Relaxed structures: Au(001) on BaO(001) (rock salt structure)

The metal film is strained to fit the substrate, and the learned potential PET-MAD placed it. DFT then relaxed the substrate's upper half and the film's two nearest planes, with the rest of the film rigid.

The interface (36 Au, 15 Ba and 15 O atoms), relaxed in r2SCAN+rVV10:
66
Lattice="3.9016 7.8033 0 -7.8033 3.9016 0 0 0 25.8509" pbc="T T F"
Ba -1.952 1.947 5.5
Ba -5.854 5.848 5.5
Ba -1.952 5.848 5.5
Ba 1.949 5.848 5.5
Ba -1.952 9.75 5.5
O -3.928 3.886 5.596
O -0.027 3.886 5.596
O -3.928 7.787 5.596
O -0.027 7.787 5.596
O 3.875 7.787 5.596
Ba 0 0 8.231
O -1.951 1.951 8.231
Ba -3.902 3.902 8.231
Ba 0 3.902 8.231
O -5.853 5.852 8.231
O -1.951 5.852 8.231
O 1.951 5.852 8.231
Ba -3.902 7.803 8.231
Ba 0 7.803 8.231
O -1.951 9.754 8.231
O -0.047 3.921 10.819
O -3.919 7.766 10.821
O 0.024 7.815 10.846
O -3.912 11.678 10.834
Ba -1.914 1.87 11.048
Ba -2.046 9.729 11.048
Ba 1.932 5.849 11.052
Ba -5.879 5.943 11.059
Ba -1.882 5.883 11.054
O -3.969 3.914 11.401
Au -4.034 3.938 13.587
Au -0.256 5.24 14.107
Au -5.459 7.874 14.121
Au 0.987 7.857 14.05
Au -4.169 10.503 14.087
Au -1.51 2.651 14.19
Au -6.765 5.246 14.173
Au -2.887 6.61 14.151
Au -1.571 9.162 14.204
Au -3.526 2.063 16.096
Au -6.076 3.33 16.116
Au -2.281 4.612 16.082
Au -4.809 5.869 16.1
Au 1.678 5.934 16.115
Au -0.948 0.694 16.155
Au 0.4 3.327 16.175
Au -0.914 7.195 16.157
Au -3.544 8.543 16.166
Au -1.578 2.669 18.164
Au -4.179 3.97 18.164
Au -6.78 5.27 18.164
Au -0.277 5.27 18.164
Au -2.878 6.571 18.164
Au -5.48 7.871 18.164
Au 1.023 7.871 18.164
Au -1.578 9.172 18.164
Au -4.179 10.472 18.164
Au -0.928 0.718 20.214
Au -3.529 2.019 20.214
Au -6.13 3.319 20.214
Au 0.373 3.32 20.214
Au -2.228 4.62 20.214
Au -4.829 5.921 20.214
Au 1.673 5.921 20.214
Au -0.928 7.221 20.214
Au -3.529 8.522 20.214

The substrate's slab alone (15 Ba and 15 O atoms), relaxed in r2SCAN+rVV10:
30
Lattice="3.9016 7.8033 0 -7.8033 3.9016 0 0 0 25.8509" pbc="T T F"
Ba -1.952 1.947 5.5
Ba -5.854 5.848 5.5
Ba -1.952 5.848 5.5
Ba 1.949 5.848 5.5
Ba -1.952 9.75 5.5
O -3.928 3.886 5.596
O -0.027 3.886 5.596
O -3.928 7.787 5.596
O -0.027 7.787 5.596
O 3.875 7.787 5.596
Ba 0 0 8.231
O -1.951 1.951 8.231
Ba -3.902 3.902 8.231
Ba 0 3.902 8.231
O -5.853 5.852 8.231
O -1.951 5.852 8.231
O 1.951 5.852 8.231
Ba -3.902 7.803 8.231
Ba 0 7.803 8.231
O -1.951 9.754 8.231
O -0.002 0.004 10.864
O -3.919 3.866 10.873
O -0.004 3.903 10.864
O -3.909 7.792 10.863
O -0.006 7.791 10.864
Ba -1.959 1.953 10.963
Ba -5.862 5.855 10.96
Ba -1.947 5.864 10.956
Ba 1.953 5.851 10.957
Ba -1.946 9.767 10.967

The substrate's slab alone (15 Ba and 15 O atoms), relaxed in r2SCAN+rVV10:
30
Lattice="3.9016 7.8033 0 -7.8033 3.9016 0 0 0 25.8509" pbc="T T F"
Ba -1.952 1.947 5.5
Ba -5.854 5.848 5.5
Ba -1.952 5.848 5.5
Ba 1.949 5.848 5.5
Ba -1.952 9.75 5.5
O -3.928 3.886 5.596
O -0.027 3.886 5.596
O -3.928 7.787 5.596
O -0.027 7.787 5.596
O 3.875 7.787 5.596
Ba 0 0 8.231
O -1.951 1.951 8.231
Ba -3.902 3.902 8.231
Ba 0 3.902 8.231
O -5.853 5.852 8.231
O -1.951 5.852 8.231
O 1.951 5.852 8.231
Ba -3.902 7.803 8.231
Ba 0 7.803 8.231
O -1.951 9.754 8.231
O -7.78 3.908 10.861
O -3.879 3.908 10.861
O 0.023 3.908 10.861
O -3.879 7.81 10.861
O 0.023 7.81 10.861
Ba -1.954 1.951 10.954
Ba -5.855 5.853 10.954
Ba -1.954 5.853 10.954
Ba 1.948 5.853 10.954
Ba -1.954 9.755 10.954

The strained film alone (36 Au atoms), relaxed in r2SCAN+rVV10:
36
Lattice="3.9016 7.8033 0 -7.8033 3.9016 0 0 0 25.8509" pbc="T T F"
Au -1.518 2.648 13.213
Au -4.119 3.949 13.213
Au -6.72 5.25 13.213
Au -0.217 5.25 13.213
Au -2.819 6.55 13.213
Au -5.42 7.851 13.213
Au 1.083 7.851 13.213
Au -1.518 9.151 13.213
Au -4.119 10.452 13.213
Au -0.865 0.7 15.223
Au -3.466 2 15.223
Au -6.067 3.301 15.223
Au 0.435 3.301 15.223
Au -2.166 4.601 15.223
Au -4.767 5.902 15.223
Au 1.736 5.902 15.223
Au -0.865 7.203 15.223
Au -3.466 8.503 15.223
Au -1.51 2.657 17.249
Au -4.111 3.957 17.249
Au -6.712 5.258 17.249
Au -0.209 5.258 17.249
Au -2.81 6.558 17.249
Au -5.411 7.859 17.249
Au 1.092 7.859 17.249
Au -1.51 9.159 17.249
Au -4.111 10.46 17.249
Au -0.859 0.706 19.299
Au -3.46 2.006 19.299
Au -6.061 3.307 19.299
Au 0.441 3.307 19.299
Au -2.16 4.607 19.299
Au -4.761 5.908 19.299
Au 1.742 5.908 19.299
Au -0.859 7.209 19.299
Au -3.46 8.509 19.299
